Relaxed surfaces of CsAl2LiZnTe5 (P2221)

Miller indices refer to the conventional cell with roughly a = 6.1 Å, b = 16.6 Å, c = 6.1 Å. A slab's termination, or an adsorbate's site, needn't be the most stable one. Unless it was free, the lattice is the bulk crystal's, which may come from another functional.

A (010) slab (4 Al, 2 Cs, 2 Li, 10 Te and 2 Zn atoms), relaxed in r2SCAN+rVV10:
20
Lattice="6.0319 0 0 0 6.0557 0 0 0 33.0709" pbc="T T F"
Cs 3.003 1.411 8.329
Te -0.001 1.537 10.331
Te 2.99 4.456 10.332
Al 4.561 3.051 11.805
Zn 1.471 6.005 11.796
Te 3.043 1.514 13.398
Te 6.021 4.521 13.473
Al 4.511 0.015 14.966
Li 1.541 2.999 15.01
Te 0.002 1.46 16.534
Te 3.018 4.596 16.537
Li 4.557 3.057 18.061
Al 1.495 6.041 18.105
Te 3.005 1.535 19.598
Te 0.027 4.541 19.673
Zn 4.486 0.051 21.274
Al 1.545 3.005 21.266
Te 6.006 1.6 22.739
Te 3.015 4.518 22.74
Cs 6.019 4.644 24.742

A (120) slab (12 Al, 6 Cs, 6 Li, 30 Te and 6 Zn atoms), relaxed in r2SCAN+rVV10:
60
Lattice="6.0319 0 0 0 20.6222 0 0 0 31.2531" pbc="T T F"
Te 2.78 14.673 7.801
Te 3.067 10.486 8.475
Te 2.971 6.327 8.713
Al 1.75 12.724 8.846
Cs 5.858 16.656 8.886
Al 1.879 8.42 9.441
Te 3.218 1.975 9.844
Li 1.704 4.214 9.761
Te 5.868 13.004 10.473
Zn 4.448 10.849 10.818
Te 3.07 18.399 10.855
Zn 2 0.078 11.053
Li 4.26 6.467 11.111
Te 5.967 8.643 11.142
Te 5.992 4.492 11.801
Cs 2.961 14.834 11.927
Al 4.457 2.398 12.061
Te 5.97 0.297 12.667
Te 2.953 11.1 12.958
Al 4.536 18.676 12.964
Al 1.431 9.057 13.344
Te 0.032 16.66 13.28
Te 2.993 6.908 13.537
Al 1.455 4.824 13.929
Te 2.996 2.736 14.217
Cs 5.975 13.009 14.367
Li 1.472 0.635 14.842
Te 3.026 19.101 15.144
Te 5.979 9.367 15.416
Zn 1.459 16.915 15.459
Zn 4.475 7.263 15.794
Te 2.963 14.812 15.837
Te 0.01 5.078 16.109
Li 4.488 2.922 16.412
Cs 2.959 11.17 16.886
Te 6.012 0.821 17.036
Al 4.471 19.355 17.324
Te 6.009 17.271 17.716
Al 4.447 15.121 17.909
Te 3.048 7.519 17.973
Al 1.52 5.503 18.289
Te 5.969 13.079 18.295
Te 2.954 3.259 18.586
Al 1.441 1.159 19.193
Cs 5.977 9.344 19.326
Te 2.976 19.687 19.452
Te 2.951 15.536 20.111
Li 1.244 17.712 20.142
Zn 5.016 3.478 20.201
Te 0.054 5.78 20.398
Zn 1.432 13.33 20.435
Te 2.852 11.174 20.781
Te 0.202 1.581 21.409
Li 4.72 19.965 21.492
Al 4.895 15.759 21.812
Cs 2.842 7.523 22.367
Al 4.766 11.455 22.407
Te 5.987 17.852 22.54
Te 0.051 13.693 22.778
Te 5.796 9.506 23.452

A (010) slab (8 Al, 4 Cs, 4 Li, 20 Te and 4 Zn atoms), relaxed in r2SCAN+rVV10 with the first 22 atoms held:
40
Lattice="6.0319 0 0 0 6.0557 0 0 0 49.7618" pbc="T T F"
Te 0 1.469 16.535
Te 3.016 4.587 16.535
Li 4.524 3.028 18.001
Al 1.508 0 18.052
Te 2.999 1.537 19.522
Te 0.017 4.519 19.522
Zn 4.524 0 21.123
Al 1.508 3.028 21.116
Te 6.027 1.57 22.573
Te 3.021 4.485 22.573
Cs 3.016 1.472 24.881
Cs 0 4.584 24.881
Te 0.005 1.57 27.189
Te 3.011 4.485 27.189
Zn 1.508 0 28.639
Al 4.524 3.028 28.646
Te 3.033 1.537 30.24
Te 6.015 4.519 30.24
Al 4.524 0 31.71
Li 1.508 3.028 31.761
Te 0 1.469 33.226
Te 3.016 4.587 33.226
Cs 3.006 1.407 8.328
Te 0.003 1.535 10.329
Te 2.993 4.452 10.33
Al 4.563 3.046 11.804
Zn 1.475 6.002 11.794
Te 3.046 1.508 13.399
Te 6.025 4.518 13.468
Al 4.516 0.007 14.966
Li 1.54 2.996 15.002
Li 4.556 3.06 34.759
Al 1.5 6.048 34.795
Te 3.009 1.537 36.293
Te 0.03 4.547 36.363
Zn 4.491 0.053 37.968
Al 1.547 3.009 37.957
Te 6.009 1.604 39.431
Te 3.019 4.521 39.433
Cs 6.022 4.648 41.434
